Relaxed structures from a DFT study of these cases:
- a layer of atomic F on the Si-terminated CoSi2(111) surface; 10.1 F atoms/nm²
- subsurface interstitial F under the Si-terminated CoSi2(111) surface
- inward diffusion of F at the Si-terminated CoSi2(111) surface
- outward diffusion of F at the Si-terminated CoSi2(111) surface
- the transition state for diffusion of F into the Si-terminated CoSi2(111) surface

They can include metastable forms, forms that only their symmetry keeps from distorting, and reference structures, such as a clean host or a free molecule. Many lattices were held, and may come from another functional. Learned potentials proposed many of the starting structures, and made any amorphous part.

A slab (16 Co, 5 F and 32 Si atoms), relaxed in rev-vdW-DF2 with the first 12 atoms held:
53
Lattice="7.5604 0 0 -3.7802 6.5475 0 0 0 24.3" pbc="T T F"
Si 0 2.183 5.5
Si 3.78 2.183 5.5
Si -1.89 5.456 5.5
Si 1.89 5.456 5.5
Co 1.89 1.091 6.272
Co 5.67 1.091 6.272
Co 0 4.365 6.272
Co 3.78 4.365 6.272
Si 0 0 7.043
Si 3.78 0 7.043
Si -1.89 3.274 7.043
Si 1.89 3.274 7.043
Si 1.887 1.099 8.533
Si 3.791 4.361 8.546
Si 5.665 1.095 8.551
Si -0.006 4.368 8.554
Co 3.754 0.017 9.395
Co 1.904 3.268 9.388
Co 5.671 3.271 9.404
Co -3.764 6.545 9.375
Si 0.005 2.177 10.149
Si 1.889 5.464 10.086
Si 3.788 2.19 10.203
Si -1.893 5.447 10.196
Si 3.746 0.031 11.67
Si 1.94 3.257 11.674
Si 5.656 3.269 11.68
Si -3.744 6.516 11.659
Co 1.894 5.472 12.375
Co 0.049 2.146 12.487
Co 3.809 2.195 12.645
Co -1.891 5.419 12.603
Si 0.046 4.366 12.987
Si 1.905 1.085 13.148
Si 5.695 1.068 13.053
Si 3.687 4.401 13.232
Si -0.594 2.56 14.682
Si 1.362 5.76 14.725
Si -2.508 5.817 14.87
Si 3.166 2.518 14.951
Co -0.607 4.74 15.073
Co 5.1 1.419 15.214
Co 1.209 1.436 15.289
Co 3.202 4.665 15.448
Si 3.217 0.289 16.138
Si 1.16 3.633 16.14
Si 5.188 3.602 16.143
Si 6.887 0.846 16.61
F 3.122 5.826 17.226
F 1.216 3.76 17.749
F 3.254 0.21 17.753
F 5.178 3.72 17.753
F -0.666 1.605 18.034

A slab (16 Co, 5 F and 32 Si atoms), relaxed in rev-vdW-DF2 with the first 12 atoms held:
53
Lattice="7.5604 0 0 -3.7802 6.5475 0 0 0 24.3" pbc="T T F"
Si 0 2.183 5.5
Si 3.78 2.183 5.5
Si -1.89 5.456 5.5
Si 1.89 5.456 5.5
Co 1.89 1.091 6.272
Co 5.67 1.091 6.272
Co 0 4.365 6.272
Co 3.78 4.365 6.272
Si 0 0 7.043
Si 3.78 0 7.043
Si -1.89 3.274 7.043
Si 1.89 3.274 7.043
Si 5.668 1.093 8.531
Si 3.774 4.364 8.535
Si 1.904 1.098 8.559
Si 0.013 4.372 8.562
Co 3.812 0.018 9.411
Co 1.915 3.287 9.412
Co 5.643 3.264 9.373
Co 3.755 6.535 9.367
Si -0.002 2.181 10.066
Si -1.891 5.462 10.065
Si 3.778 2.184 10.223
Si 1.892 5.454 10.227
Si 3.846 0.049 11.709
Si 5.614 3.248 11.674
Si 1.964 3.304 11.712
Si 3.737 6.513 11.665
Co -0.004 2.172 12.333
Co -1.889 5.468 12.33
Co 3.79 2.191 12.711
Co 1.913 5.457 12.693
Si -0.043 4.352 12.949
Si 1.854 1.071 13.029
Si 5.767 1.148 13.283
Si 3.907 4.418 13.327
Si 0.315 2.385 14.637
Si -1.554 5.646 14.679
Si 4.219 2.436 15.024
Si 2.365 5.732 14.988
Co 0.446 4.613 15.069
Co 2.264 1.319 15.232
Co 6.122 1.33 15.575
Co 4.227 4.571 15.589
Si 4.089 0.138 16.127
Si 2.166 3.485 16.136
Si -1.267 3.595 16.192
Si 0.573 0.745 16.678
F -3.205 5.74 17.34
F 4.031 0.05 17.746
F 2.209 3.621 17.749
F -1.253 3.718 17.804
F 0.545 1.53 18.09

A slab (16 Co, 5 F and 32 Si atoms), relaxed in rev-vdW-DF2 with the first 12 atoms held:
53
Lattice="7.5604 0 0 -3.7802 6.5475 0 0 0 24.3" pbc="T T F"
Si 0 2.183 5.5
Si 3.78 2.183 5.5
Si -1.89 5.456 5.5
Si 1.89 5.456 5.5
Co 1.89 1.091 6.272
Co 5.67 1.091 6.272
Co 0 4.365 6.272
Co 3.78 4.365 6.272
Si 0 0 7.043
Si 3.78 0 7.043
Si -1.89 3.274 7.043
Si 1.89 3.274 7.043
Si 5.66 1.09 8.546
Si 3.778 4.363 8.541
Si 1.891 1.086 8.565
Si 0.008 4.372 8.552
Co 1.907 3.288 9.385
Co 5.662 3.28 9.357
Co 0.014 6.546 9.395
Co 3.748 6.524 9.387
Si 0 2.183 10.071
Si -1.892 5.458 10.132
Si 3.783 2.182 10.169
Si 1.872 5.442 10.22
Si 1.928 3.294 11.686
Si 5.634 3.265 11.656
Si 0.029 6.543 11.69
Si 3.705 6.477 11.696
Co -0.002 2.165 12.337
Co 3.805 2.187 12.439
Co -1.907 5.455 12.441
Co 1.869 5.425 12.681
Si -0.061 4.309 13.02
Si 1.76 1.031 13.054
Si 5.779 1.115 13.289
Si 3.85 4.374 13.399
F 3.446 1.731 14.388
Si 0.144 2.267 14.68
Si -1.815 5.571 14.81
Si 2.174 5.614 14.998
Co 0.215 4.522 15.203
Co 1.847 1.134 15.689
Co 5.945 1.2 15.699
Co 3.989 4.438 15.747
Si 3.958 2.246 16.046
Si -1.51 3.435 16.102
Si 1.852 3.429 16.371
Si 0.152 6.433 16.461
Si 0.156 0.626 17.051
F 4.004 5.588 17.609
F 1.73 3.672 17.973
F 0.106 6.174 18.062
F 0.106 1.372 18.487

A slab (16 Co, 5 F and 32 Si atoms), relaxed in rev-vdW-DF2 with the first 12 atoms held:
53
Lattice="7.5604 0 0 -3.7802 6.5475 0 0 0 24.3" pbc="T T F"
Si 0 2.183 5.5
Si 3.78 2.183 5.5
Si -1.89 5.456 5.5
Si 1.89 5.456 5.5
Co 1.89 1.091 6.272
Co 5.67 1.091 6.272
Co 0 4.365 6.272
Co 3.78 4.365 6.272
Si 0 0 7.043
Si 3.78 0 7.043
Si -1.89 3.274 7.043
Si 1.89 3.274 7.043
Si 1.891 1.092 8.559
Si 5.668 1.084 8.555
Si -0.003 4.363 8.551
Si 3.772 4.367 8.555
Co 1.886 3.285 9.381
Co 5.66 3.268 9.367
Co 0.007 6.539 9.381
Co 3.776 6.546 9.368
Si 0.002 2.179 10.116
Si 3.769 2.176 10.137
Si -1.892 5.46 10.116
Si 1.897 5.46 10.171
Si 0.015 0.009 11.67
Si 1.874 3.292 11.687
Si 5.653 3.264 11.663
Si 0.007 6.526 11.687
Co -0.014 2.207 12.431
Co -1.876 5.432 12.43
Co 3.73 2.155 12.467
Co 1.921 5.475 12.456
Si 5.635 1.192 13.143
Si 3.849 4.286 13.142
Si 1.853 1.07 13.171
Si 0.045 4.392 13.273
Si -0.033 2.27 14.745
Si -1.832 5.385 14.745
F 2.529 5.826 14.651
Si 3.656 2.111 14.839
Co 1.679 0.97 15.461
Co 5.607 1.184 15.491
Co 3.828 4.265 15.49
Co 0.065 4.404 15.623
Si -1.861 3.292 16.153
Si 3.572 0.073 16.383
Si 1.849 3.058 16.382
Si 1.968 5.502 16.356
Si 0.36 0.208 17.13
F 3.591 0.294 18.003
F 2.047 2.963 18.003
F -0.319 1.264 18.166
F -2.843 5.641 18.167

A slab (16 Co, 5 F and 32 Si atoms), relaxed in rev-vdW-DF2 with the first 12 atoms held:
53
Lattice="7.5604 0 0 -3.7802 6.5475 0 0 0 24.3" pbc="T T F"
Si 0 2.183 5.5
Si 3.78 2.183 5.5
Si -1.89 5.456 5.5
Si 1.89 5.456 5.5
Co 1.89 1.091 6.272
Co 5.67 1.091 6.272
Co 0 4.365 6.272
Co 3.78 4.365 6.272
Si 0 0 7.043
Si 3.78 0 7.043
Si -1.89 3.274 7.043
Si 1.89 3.274 7.043
Si 5.663 1.09 8.545
Si 0.009 4.369 8.549
Si 3.778 4.365 8.548
Si 1.888 1.092 8.561
Co 1.902 3.291 9.392
Co 5.665 3.274 9.36
Co 0.011 6.54 9.388
Co 3.753 6.538 9.392
Si -0.001 2.192 10.094
Si 3.778 2.166 10.14
Si -1.892 5.459 10.114
Si 1.872 5.456 10.226
Si 5.662 3.258 11.639
Si 7.487 0.061 11.687
Si 1.884 3.272 11.675
Si 0.009 6.543 11.689
Co 3.798 2.13 12.423
Co -0.008 2.18 12.408
Co -1.951 5.485 12.429
Co 1.851 5.455 12.709
Si 3.767 4.435 12.906
Si -0.098 4.347 13.031
Si 1.899 1.099 13.22
Si 5.697 1.134 13.346
F 3.857 3.41 14.299
Si 0.166 2.267 14.696
Si -1.761 5.662 14.819
Si 2.231 5.692 15.036
Co 0.287 4.521 15.196
Co 2.055 1.279 15.617
Co 5.9 1.285 15.733
Co 4.072 4.508 15.991
Si -1.43 3.496 16.177
Si 3.996 2.261 16.421
Si 1.897 3.485 16.44
Si 0.153 6.466 16.364
Si 0.253 0.778 16.931
F 4.088 5.731 17.561
F 1.7 3.758 18.031
F 0.018 6.1 17.951
F 0.183 1.498 18.384

A slab (16 Co, 5 F and 32 Si atoms), relaxed in rev-vdW-DF2 with the first 12 atoms held:
53
Lattice="7.5604 0 0 -3.7802 6.5475 0 0 0 24.3" pbc="T T F"
Si 0 2.183 5.5
Si 3.78 2.183 5.5
Si -1.89 5.456 5.5
Si 1.89 5.456 5.5
Co 1.89 1.091 6.272
Co 5.67 1.091 6.272
Co 0 4.365 6.272
Co 3.78 4.365 6.272
Si 0 0 7.043
Si 3.78 0 7.043
Si -1.89 3.274 7.043
Si 1.89 3.274 7.043
Si 5.67 1.083 8.547
Si -0.003 4.368 8.548
Si 3.772 4.361 8.55
Si 1.885 1.091 8.566
Co 1.882 3.298 9.387
Co 5.663 3.272 9.35
Co 0.018 6.539 9.389
Co 3.758 6.526 9.392
Si -0.007 2.181 10.088
Si 3.771 2.183 10.122
Si -1.888 5.457 10.1
Si 1.878 5.451 10.241
Si -1.879 3.291 11.636
Si 1.837 3.29 11.684
Si 0.018 6.54 11.688
Si 3.757 6.532 11.682
Co -0.024 2.171 12.395
Co 3.766 2.217 12.441
Co -1.869 5.481 12.416
Co 1.856 5.424 12.755
Si 3.783 4.355 12.991
Si 5.646 1.113 13.074
Si 1.853 1.112 13.184
Si -0.083 4.283 13.292
Si 3.774 1.83 14.705
Si -0.114 2.022 14.692
Si -1.719 5.645 14.736
F 4.273 4.782 14.836
Si 1.68 4.906 15.098
Co 5.686 0.601 15.266
Co 1.823 1.136 15.595
Co -0.37 4.094 15.621
Co 3.241 3.462 16.105
Si 5.573 2.666 16.272
Si 0.019 6.338 16.362
Si -0.092 0.256 16.701
Si 1.218 2.966 16.856
F 3.842 5.205 17.262
F 0.024 6.453 17.98
F -0.385 0.901 18.175
F 1.137 3.183 18.458

A slab (16 Co, 5 F and 32 Si atoms), relaxed in rev-vdW-DF2 with the first 12 atoms held:
53
Lattice="7.5604 0 0 -3.7802 6.5475 0 0 0 24.3" pbc="T T F"
Si 0 2.183 5.5
Si 3.78 2.183 5.5
Si -1.89 5.456 5.5
Si 1.89 5.456 5.5
Co 1.89 1.091 6.272
Co 5.67 1.091 6.272
Co 0 4.365 6.272
Co 3.78 4.365 6.272
Si 0 0 7.043
Si 3.78 0 7.043
Si -1.89 3.274 7.043
Si 1.89 3.274 7.043
Si 5.681 1.088 8.538
Si 3.749 4.362 8.532
Si 1.898 1.059 8.559
Si 0.001 4.39 8.564
Co 1.881 3.248 9.341
Co 5.648 3.28 9.376
Co 3.759 6.503 9.408
Co 3.843 0.033 9.464
Si -0.02 2.163 10.03
Si -1.895 5.447 10.115
Si 3.771 2.267 10.156
Si 1.905 5.377 10.221
Si 3.54 0.287 11.609
Si 1.789 3.171 11.582
Si 5.576 3.298 11.67
Si 3.783 6.35 11.747
Co -0.107 2.024 12.304
Co -1.744 5.462 12.443
F 4.923 0.11 12.844
Co 3.624 2.532 12.816
Co 2.175 4.976 12.844
Si 0.012 4.208 13.032
Si 1.818 1.086 13.148
Si 5.694 1.614 13.514
Si 4.171 4.543 13.669
Si 0.328 2.342 14.673
Si -1.439 5.679 14.798
Si 4.16 2.461 15.219
Co 0.532 4.549 15.198
Si 2.478 5.68 15.198
Co 2.232 1.348 15.354
Co 6.094 1.328 15.681
Co 4.392 4.575 15.924
Si 4.147 0.119 16.242
Si -1.188 3.528 16.242
Si 2.186 3.471 16.362
Si 0.521 0.818 16.835
F -3.11 5.841 17.569
F 0.152 6.505 17.848
F 2.298 3.637 17.973
F 0.473 1.656 18.23

A slab (16 Co, 5 F and 32 Si atoms), relaxed in rev-vdW-DF2 with the first 12 atoms held:
53
Lattice="7.5604 0 0 -3.7802 6.5475 0 0 0 24.3" pbc="T T F"
Si 0 2.183 5.5
Si 3.78 2.183 5.5
Si -1.89 5.456 5.5
Si 1.89 5.456 5.5
Co 1.89 1.091 6.272
Co 5.67 1.091 6.272
Co 0 4.365 6.272
Co 3.78 4.365 6.272
Si 0 0 7.043
Si 3.78 0 7.043
Si -1.89 3.274 7.043
Si 1.89 3.274 7.043
Si 5.65 1.065 8.532
Si 3.783 4.375 8.537
Si 1.867 1.111 8.557
Si 0.024 4.352 8.567
Co 3.752 0.002 9.343
Co 7.508 0.001 9.403
Co 5.662 3.253 9.379
Co 1.956 3.309 9.462
Si -1.925 5.45 10.042
Si -0.008 2.181 10.1
Si 3.851 2.127 10.154
Si 1.827 5.501 10.229
Si 2.033 2.909 11.608
Si -0.143 6.499 11.584
Si 7.404 0.075 11.739
Si 5.647 3.167 11.673
Co -2.074 5.426 12.321
Co 0.087 2.29 12.408
Co 4 1.869 12.819
Co 1.62 5.908 12.819
F 2.566 4.183 12.865
Si -0.144 4.446 13.035
Si 1.853 1.009 13.15
Si 4.259 4.12 13.548
Si 6.025 1.308 13.606
Si 0.392 2.461 14.729
Si -1.578 5.671 14.775
Si 4.232 2.324 15.232
Co 0.436 4.705 15.187
Si 2.385 5.819 15.178
Co 2.263 1.294 15.356
Co 4.239 4.516 15.709
Co 6.224 1.396 15.862
Si 2.18 3.506 16.221
Si -1.235 3.599 16.26
Si 4.117 0.136 16.36
Si 0.627 0.736 16.902
F -3.124 5.675 17.466
F 2.122 3.662 17.837
F 3.986 0.024 17.974
F 0.75 1.418 18.364

A slab (16 Co, 5 F and 32 Si atoms), relaxed in rev-vdW-DF2 with the first 12 atoms held:
53
Lattice="7.5604 0 0 -3.7802 6.5475 0 0 0 24.3" pbc="T T F"
Si 0 2.183 5.5
Si 3.78 2.183 5.5
Si -1.89 5.456 5.5
Si 1.89 5.456 5.5
Co 1.89 1.091 6.272
Co 5.67 1.091 6.272
Co 0 4.365 6.272
Co 3.78 4.365 6.272
Si 0 0 7.043
Si 3.78 0 7.043
Si -1.89 3.274 7.043
Si 1.89 3.274 7.043
Si 5.64 1.086 8.534
Si 3.788 4.362 8.536
Si 1.892 1.115 8.561
Si 0.008 4.332 8.562
Co -0.006 6.524 9.34
Co 7.536 0.002 9.372
Co 5.64 3.23 9.42
Co 1.955 3.304 9.454
Si -1.91 5.445 10.02
Si -0.005 2.165 10.102
Si 3.784 2.101 10.229
Si 1.879 5.536 10.171
Si 1.67 3.528 11.6
Si -0.113 6.437 11.581
Si 7.471 0.001 11.673
Si 5.66 3.058 11.758
Co -2.001 5.283 12.287
Co 0.146 2.171 12.412
Co 4.034 1.689 12.835
Co 1.739 5.763 12.794
F 3.009 3.367 12.897
Si 1.886 0.899 13.093
Si -0.091 4.356 13.084
Si 6.044 1.24 13.595
Si 3.86 4.844 13.553
Si 0.429 2.363 14.733
Si -1.539 5.598 14.777
Si 4.299 2.321 15.198
Co 0.443 4.606 15.211
Si 2.342 5.734 15.223
Co 2.324 1.23 15.334
Co 4.238 4.498 15.692
Co 6.251 1.31 15.851
Si 2.224 3.416 16.227
Si -1.259 3.522 16.246
Si 4.108 0.117 16.353
Si 0.681 0.685 16.872
F -3.058 5.651 17.481
F 2.189 3.582 17.842
F 0.239 6.514 17.967
F 0.73 1.418 18.316

A slab (16 Co, 5 F and 32 Si atoms), relaxed in rev-vdW-DF2 with the first 12 atoms held:
53
Lattice="7.5604 0 0 -3.7802 6.5475 0 0 0 24.3" pbc="T T F"
Si 0 2.183 5.5
Si 3.78 2.183 5.5
Si -1.89 5.456 5.5
Si 1.89 5.456 5.5
Co 1.89 1.091 6.272
Co 5.67 1.091 6.272
Co 0 4.365 6.272
Co 3.78 4.365 6.272
Si 0 0 7.043
Si 3.78 0 7.043
Si -1.89 3.274 7.043
Si 1.89 3.274 7.043
Si 1.897 1.094 8.56
Si 5.671 1.094 8.561
Si 0.002 4.363 8.563
Si 3.78 4.367 8.561
Co 0.003 0.004 9.356
Co 3.787 0.003 9.368
Co 1.895 3.274 9.373
Co 5.663 3.274 9.374
Si -0.001 2.18 10.107
Si 3.778 2.183 10.149
Si -1.889 5.462 10.106
Si 1.893 5.46 10.105
Si 0.007 0.011 11.66
Si 3.784 0.013 11.678
Si 1.893 3.269 11.68
Si 5.652 3.269 11.691
Co -0.003 2.187 12.416
Co -1.892 5.462 12.416
Co 1.912 5.458 12.416
Co 3.762 2.181 12.492
Si 1.864 1.098 13.238
Si 5.672 1.097 13.209
Si 0.01 4.38 13.185
Si 3.792 4.36 13.249
Si -0.017 2.206 14.709
Si -1.879 5.494 14.712
Si 1.904 5.477 14.714
Si 3.72 2.226 14.826
Co 1.749 1.102 15.544
Co 5.606 1.075 15.526
Co -0.007 4.425 15.474
Co 3.79 4.398 15.527
Si -1.831 3.267 16.117
Si 1.805 3.316 16.275
Si -0.205 0.585 16.835
Si 0.454 6.276 16.793
F 2.801 0.491 17.284
F 3.813 5.552 17.354
F 2.116 3.283 17.868
F -0.063 1.339 18.258
F 1.022 5.94 18.274

A slab (16 Co, 5 F and 32 Si atoms), relaxed in rev-vdW-DF2 with the first 12 atoms held:
53
Lattice="7.5604 0 0 -3.7802 6.5475 0 0 0 24.3" pbc="T T F"
Si 0 2.183 5.5
Si 3.78 2.183 5.5
Si -1.89 5.456 5.5
Si 1.89 5.456 5.5
Co 1.89 1.091 6.272
Co 5.67 1.091 6.272
Co 0 4.365 6.272
Co 3.78 4.365 6.272
Si 0 0 7.043
Si 3.78 0 7.043
Si -1.89 3.274 7.043
Si 1.89 3.274 7.043
Si 0.007 4.358 8.542
Si 3.777 4.368 8.547
Si 1.892 1.087 8.57
Si 5.667 1.085 8.555
Co -1.896 3.283 9.35
Co 1.901 3.3 9.378
Co 0.015 6.512 9.369
Co 3.76 6.537 9.413
Si 0.001 2.213 10.099
Si 3.779 2.151 10.116
Si -1.893 5.46 10.144
Si 1.886 5.458 10.247
Si 5.631 3.299 11.649
Si 7.489 0.024 11.715
Si 1.915 3.324 11.673
Si 0.008 6.523 11.668
Co 3.784 2.067 12.347
Co -0.018 2.197 12.377
Co -1.948 5.475 12.478
Co 1.886 5.479 12.76
Si -0.064 4.351 13.052
Si 1.858 1.133 13.217
Si 5.704 1.178 13.349
Si 3.864 4.887 13.693
F 3.671 3.152 13.982
Si 0.121 2.41 14.68
Si -1.655 5.801 14.856
Co 0.27 4.668 15.228
Si 2.148 5.846 15.156
Co 1.935 1.386 15.643
Co 5.857 1.471 15.712
Si 3.921 2.579 15.879
Co 4.124 4.946 16.013
Si -1.494 3.669 16.218
Si 3.918 0.198 16.39
Si 1.851 3.61 16.46
Si 0.144 1.036 17.095
F 3.955 6.082 17.852
F 0.06 6.412 17.981
F 1.902 3.925 18.051
F 0.065 1.938 18.444

A slab (16 Co, 5 F and 32 Si atoms), relaxed in rev-vdW-DF2 with the first 12 atoms held:
53
Lattice="7.5604 0 0 -3.7802 6.5475 0 0 0 24.3" pbc="T T F"
Si 0 2.183 5.5
Si 3.78 2.183 5.5
Si -1.89 5.456 5.5
Si 1.89 5.456 5.5
Co 1.89 1.091 6.272
Co 5.67 1.091 6.272
Co 0 4.365 6.272
Co 3.78 4.365 6.272
Si 0 0 7.043
Si 3.78 0 7.043
Si -1.89 3.274 7.043
Si 1.89 3.274 7.043
Si 1.898 1.087 8.561
Si 5.665 1.091 8.559
Si -0.002 4.369 8.558
Si 3.779 4.366 8.557
Co 1.897 3.279 9.359
Co 5.659 3.28 9.375
Co 0.004 6.544 9.388
Co 3.779 6.54 9.359
Si 0.002 2.181 10.053
Si 3.773 2.185 10.144
Si -1.896 5.46 10.143
Si 1.893 5.454 10.128
Si 3.773 0.004 11.701
Si 1.894 3.275 11.665
Si 5.621 3.301 11.688
Si 3.78 6.543 11.665
Co -0.026 2.197 12.329
Co 3.751 2.193 12.482
Co 1.916 5.441 12.459
Co -1.914 5.476 12.482
Si 1.856 1.11 13.225
Si 5.649 1.083 13.162
Si -0.005 4.387 13.161
Si 3.788 4.361 13.327
Si -0.049 2.21 14.573
Si 3.737 2.17 14.804
Si 1.925 5.438 14.825
Si -1.896 5.506 14.805
Co 5.694 1.07 15.44
Co 0.034 4.356 15.438
Co 1.711 1.196 15.546
Co 3.867 4.319 15.643
Si -1.759 3.201 16.096
Si 3.751 0.018 16.267
Si -0.147 0.613 16.924
Si 1.29 3.098 16.923
F 2.86 3.497 17.346
F 4.075 5.602 17.347
F 3.752 0.015 17.892
F -0.595 1.043 18.419
F 0.689 3.283 18.415

A slab (16 Co, 5 F and 32 Si atoms), relaxed in rev-vdW-DF2 with the first 12 atoms held:
53
Lattice="7.5604 0 0 -3.7802 6.5475 0 0 0 24.3" pbc="T T F"
Si 0 2.183 5.5
Si 3.78 2.183 5.5
Si -1.89 5.456 5.5
Si 1.89 5.456 5.5
Co 1.89 1.091 6.272
Co 5.67 1.091 6.272
Co 0 4.365 6.272
Co 3.78 4.365 6.272
Si 0 0 7.043
Si 3.78 0 7.043
Si -1.89 3.274 7.043
Si 1.89 3.274 7.043
Si 5.674 1.097 8.533
Si 3.769 4.36 8.546
Si 1.897 1.095 8.553
Si 0.007 4.368 8.556
Co 3.808 0.017 9.397
Co 1.892 3.272 9.405
Co 5.655 3.267 9.386
Co 3.763 6.542 9.374
Si -0.005 2.176 10.139
Si -1.889 5.463 10.079
Si 3.773 2.189 10.206
Si 1.893 5.446 10.201
Si 3.82 0.033 11.675
Si 1.91 3.271 11.684
Si 5.618 3.255 11.675
Si 3.743 6.513 11.66
Co -1.892 5.471 12.361
Co -0.047 2.145 12.466
Co 1.895 5.419 12.615
Co 3.754 2.195 12.653
Si 1.862 1.065 13.048
Si -0.047 4.362 12.982
Si 5.664 1.089 13.163
Si 3.883 4.404 13.249
Si 0.556 2.536 14.68
Si -1.396 5.739 14.717
Si 2.486 5.799 14.888
Si 4.368 2.503 14.961
Co 0.58 4.721 15.074
Co 2.432 1.401 15.216
Co 6.319 1.416 15.324
Co 4.335 4.646 15.476
Si 4.307 0.266 16.139
Si -1.179 3.623 16.148
Si 2.34 3.583 16.143
Si 0.656 0.824 16.619
F -3.136 5.807 17.246
F 4.265 0.188 17.756
F 2.347 3.703 17.754
F -1.226 3.751 17.758
F 0.646 1.59 18.04

A slab (16 Co, 5 F and 32 Si atoms), relaxed in rev-vdW-DF2 with the first 12 atoms held:
53
Lattice="7.5604 0 0 -3.7802 6.5475 0 0 0 24.3" pbc="T T F"
Si 0 2.183 5.5
Si 3.78 2.183 5.5
Si -1.89 5.456 5.5
Si 1.89 5.456 5.5
Co 1.89 1.091 6.272
Co 5.67 1.091 6.272
Co 0 4.365 6.272
Co 3.78 4.365 6.272
Si 0 0 7.043
Si 3.78 0 7.043
Si -1.89 3.274 7.043
Si 1.89 3.274 7.043
Si 5.67 1.102 8.537
Si 3.76 4.344 8.532
Si 1.911 1.079 8.562
Si -0.026 4.388 8.56
Co 1.867 3.28 9.338
Co 5.616 3.276 9.417
Co 3.772 6.525 9.375
Co 3.838 0.038 9.458
Si -0.022 2.175 10.014
Si -1.904 5.459 10.118
Si 3.715 2.229 10.226
Si 1.957 5.407 10.165
Si 1.752 3.228 11.582
Si 0.108 6.223 11.601
Si 3.754 6.452 11.673
Si 5.486 3.369 11.76
Co -0.194 2.164 12.278
Co -1.817 5.576 12.447
Co 2.112 5.15 12.813
F 4.426 0.926 12.877
Co 3.49 2.661 12.855
Si 1.74 1.177 13.089
Si -0.039 4.301 13.084
Si 6.134 0.865 13.511
Si 4.126 4.606 13.673
Si 0.263 2.42 14.67
Si -1.5 5.78 14.798
Si 4.185 2.565 15.196
Co 0.442 4.617 15.225
Si 2.378 5.703 15.248
Co 2.21 1.455 15.327
Co 6.077 1.359 15.675
Co 4.338 4.689 15.926
Si 4.084 0.233 16.249
Si -1.275 3.556 16.257
Si 2.163 3.509 16.364
Si 0.516 0.906 16.833
F -3.118 5.945 17.585
F 3.856 0.049 17.851
F 2.285 3.726 17.968
F 0.475 1.763 18.217

A slab (16 Co, 5 F and 32 Si atoms), relaxed in rev-vdW-DF2 with the first 12 atoms held:
53
Lattice="7.5604 0 0 -3.7802 6.5475 0 0 0 24.3" pbc="T T F"
Si 0 2.183 5.5
Si 3.78 2.183 5.5
Si -1.89 5.456 5.5
Si 1.89 5.456 5.5
Co 1.89 1.091 6.272
Co 5.67 1.091 6.272
Co 0 4.365 6.272
Co 3.78 4.365 6.272
Si 0 0 7.043
Si 3.78 0 7.043
Si -1.89 3.274 7.043
Si 1.89 3.274 7.043
Si -0.003 4.38 8.547
Si 1.893 1.091 8.569
Si 5.667 1.091 8.55
Si 3.77 4.366 8.55
Co 5.663 3.278 9.346
Co 3.808 -0.001 9.394
Co 1.873 3.302 9.363
Co 3.762 6.529 9.404
Si -0.007 2.182 10.098
Si 3.754 2.199 10.132
Si -1.865 5.446 10.125
Si 1.89 5.447 10.246
Si 5.65 3.247 11.644
Si 1.874 3.284 11.656
Si 0.056 6.546 11.689
Si 3.771 6.454 11.701
Co -0.033 2.123 12.395
Co 3.683 2.249 12.38
Co -1.886 5.44 12.427
Co 1.911 5.412 12.763
Si -0.049 4.307 13.049
Si 1.889 1.062 13.213
Si 3.882 4.345 13.422
Si 6.145 0.889 13.587
F 4.548 1.58 14.048
Si 0.345 2.318 14.713
Si -1.682 5.505 14.763
Co 0.383 4.523 15.209
Si 2.348 5.547 15.187
Co 2.035 1.092 15.655
Co 4.182 4.301 15.743
Co 6.415 1.118 15.945
Si 4.153 2.111 15.919
Si -1.306 3.381 16.223
Si 2.065 3.343 16.348
Si 0.148 6.37 16.485
Si 0.602 0.476 17.313
F 4.425 5.414 17.748
F 1.868 3.589 17.946
F 0.152 6.171 18.096
F 0.633 1.141 18.78
